Relaxed structures from a DFT study of a free-standing (111) film of 3 cation layers cut from monoclinic (P21/c) Hf0.5Zr0.5O2; Hf and Zr in alternate planes, with 4 H2O taken up on each face per 49 Å² cell

They can include metastable forms, forms that only their symmetry keeps from distorting, and reference structures, such as a clean host or a free molecule. Many lattices were held, and may come from another functional. Learned potentials proposed many of the starting structures, and made any amorphous part.

A film (16 H, 6 Hf, 32 O and 6 Zr atoms), relaxed in r2SCAN+rVV10:
60
Lattice="7.2949 0 0 -3.1298 6.7151 0 0 0 24.8" pbc="T T F"
H 4.087 1.554 7.013
H 3.997 0.015 7.056
O 4.614 0.756 7.158
H 3.375 4.952 7.187
H 0.869 2.82 7.253
H 2.429 2.972 7.32
O 1.71 2.307 7.355
H -1.458 3.679 7.527
O 3.868 4.284 7.677
H -1.907 5.753 7.82
O -0.585 3.495 7.91
H -0.502 2.014 8.326
O -1.169 6.131 8.325
O -0.344 1.125 8.793
O 1.617 5.364 8.772
O 3.529 2.05 9.264
Zr 5.04 0.567 9.518
Zr 1.702 1.158 9.491
Hf -0.182 4.638 9.631
Hf 3.189 4.162 9.676
O 1.268 3.18 10.088
O 5.193 4.222 10.217
O 0.023 6.557 10.521
O 3.098 5.967 10.69
O 5.469 1.612 11.264
O 1.089 0.966 11.487
O 3.236 3.45 11.734
O -0.164 4.347 11.869
Zr 5.235 3.404 12.21
Zr 1.372 2.926 12.353
Hf 6.516 0.201 12.467
Hf -0.478 6.431 12.611
O -2.38 5.52 12.95
O 1.526 6.387 13.063
O -0.502 2.144 13.35
O 2.457 1.502 13.551
O 1.69 3.866 14.13
O 4.734 3.281 14.326
O -0.432 5.6 14.585
O 3.481 6.674 14.73
Zr -2.361 5.215 15.213
Zr 1.567 5.684 15.159
Hf 6.183 1.962 15.325
Hf 2.86 2.557 15.285
O 4.357 1.093 15.541
O 0.946 1.999 15.972
O 3.13 4.459 16.074
H 1.106 1.142 16.477
O -1.362 3.663 16.51
O -1.917 6.351 16.94
H -0.684 3.97 17.123
O 0.938 5.729 17.216
H -1.031 6.174 17.302
O 6.212 0.871 17.424
H 5.474 0.222 17.488
H 7.043 0.352 17.554
O 3.191 2.24 17.609
H 3.62 1.373 17.69
H 1.36 5.023 17.72
H 3.886 2.893 17.787

A film (16 H, 6 Hf, 32 O and 6 Zr atoms), relaxed in r2SCAN+rVV10:
60
Lattice="7.2949 0 0 -3.1298 6.7151 0 0 0 25.1" pbc="T T F"
H 1.218 1.366 7.025
H 4.127 0.012 7.329
O 4.584 0.859 7.45
H 3.433 4.894 7.439
H 3.891 1.541 7.452
O 1.612 2.101 7.51
H 0.881 2.782 7.544
H -1.351 3.734 7.762
O 4.087 4.583 8.072
O -0.496 3.532 8.174
H -2.015 5.677 8.276
O -1.205 6.152 8.632
H -0.501 2.079 8.661
O 1.629 5.398 9.035
O -0.363 1.182 9.12
O 3.507 2.08 9.519
Zr 5.042 0.593 9.804
Zr 1.704 1.16 9.8
Hf 3.209 4.188 9.936
Hf -0.164 4.674 9.916
O 1.281 3.203 10.341
O 5.22 4.211 10.497
O 0.045 6.584 10.824
O 3.114 5.988 10.967
O 5.447 1.618 11.568
O 1.098 0.991 11.785
O 3.247 3.488 12.01
O -0.145 4.364 12.153
Zr 5.248 3.421 12.491
Zr 1.394 2.954 12.637
Hf 6.526 0.214 12.751
Hf -0.459 6.449 12.91
O -2.361 5.539 13.235
O 1.544 6.385 13.357
O -0.489 2.159 13.631
O 2.488 1.529 13.83
O 1.698 3.878 14.424
O 4.752 3.303 14.614
O -0.416 5.623 14.881
O 3.499 6.689 15.017
Zr -2.343 5.232 15.504
Zr 1.586 5.7 15.453
Hf 6.203 1.979 15.607
Hf 2.88 2.574 15.572
O 4.378 1.109 15.821
O 0.966 2.009 16.254
O 3.145 4.475 16.365
H 1.124 1.154 16.763
O -1.346 3.676 16.799
O -1.901 6.364 17.232
H -0.675 3.975 17.422
O 0.957 5.763 17.512
H -1.014 6.188 17.592
O 6.231 0.892 17.705
H 5.49 0.247 17.774
H 7.06 0.371 17.84
O 3.209 2.241 17.894
H 3.62 1.364 17.973
H 1.371 5.058 18.024
H 3.917 2.878 18.075

A film (16 H, 6 Hf, 32 O and 6 Zr atoms), relaxed in r2SCAN+rVV10:
60
Lattice="7.2949 0 0 -3.1298 6.7151 0 0 0 25.1" pbc="T T F"
H 3.929 1.364 7.018
H 1.055 6.558 7.127
O 4.618 0.709 7.192
H 3.404 4.989 7.233
H 0.904 2.827 7.287
O 1.748 2.317 7.39
H 2.465 2.983 7.358
H -1.413 3.681 7.548
O 3.911 4.336 7.729
O -0.545 3.505 7.944
H -1.92 5.73 7.904
H -0.479 2.027 8.363
O -1.175 6.127 8.386
O -0.326 1.137 8.831
O 1.637 5.368 8.802
O 3.549 2.056 9.297
Zr 1.721 1.161 9.535
Zr 5.058 0.579 9.555
Hf 3.209 4.17 9.712
Hf -0.161 4.646 9.674
O 1.29 3.187 10.129
O 5.216 4.215 10.254
O 0.051 6.563 10.563
O 3.116 5.973 10.727
O 5.485 1.61 11.307
O 1.113 0.969 11.53
O 3.258 3.463 11.768
O -0.143 4.352 11.914
Zr 5.255 3.403 12.24
Zr 1.402 2.933 12.397
Hf 6.532 0.197 12.511
Hf -0.454 6.435 12.656
O -2.366 5.521 12.993
O 1.55 6.387 13.116
O -0.476 2.143 13.382
O 2.507 1.514 13.579
O 1.721 3.873 14.174
O 4.74 3.264 14.347
O -0.422 5.629 14.626
O 3.501 6.677 14.808
Zr -2.342 5.197 15.246
Zr 1.581 5.68 15.23
Hf 6.21 1.981 15.35
Hf 2.888 2.551 15.325
O 4.401 1.085 15.645
O 0.993 1.972 15.972
O 3.163 4.451 16.136
H 1.138 1.104 16.466
O -1.271 3.68 16.519
H -0.474 4.161 16.887
O -1.984 6.344 16.997
O 0.686 5.293 17.112
H -1.128 6.139 17.408
H 7.087 0.387 17.579
O 6.333 1.049 17.58
H 3.965 1.602 17.649
O 3.255 2.268 17.655
H 1.346 4.996 17.746
H 3.681 3.128 17.797
H -0.62 1.799 18.082
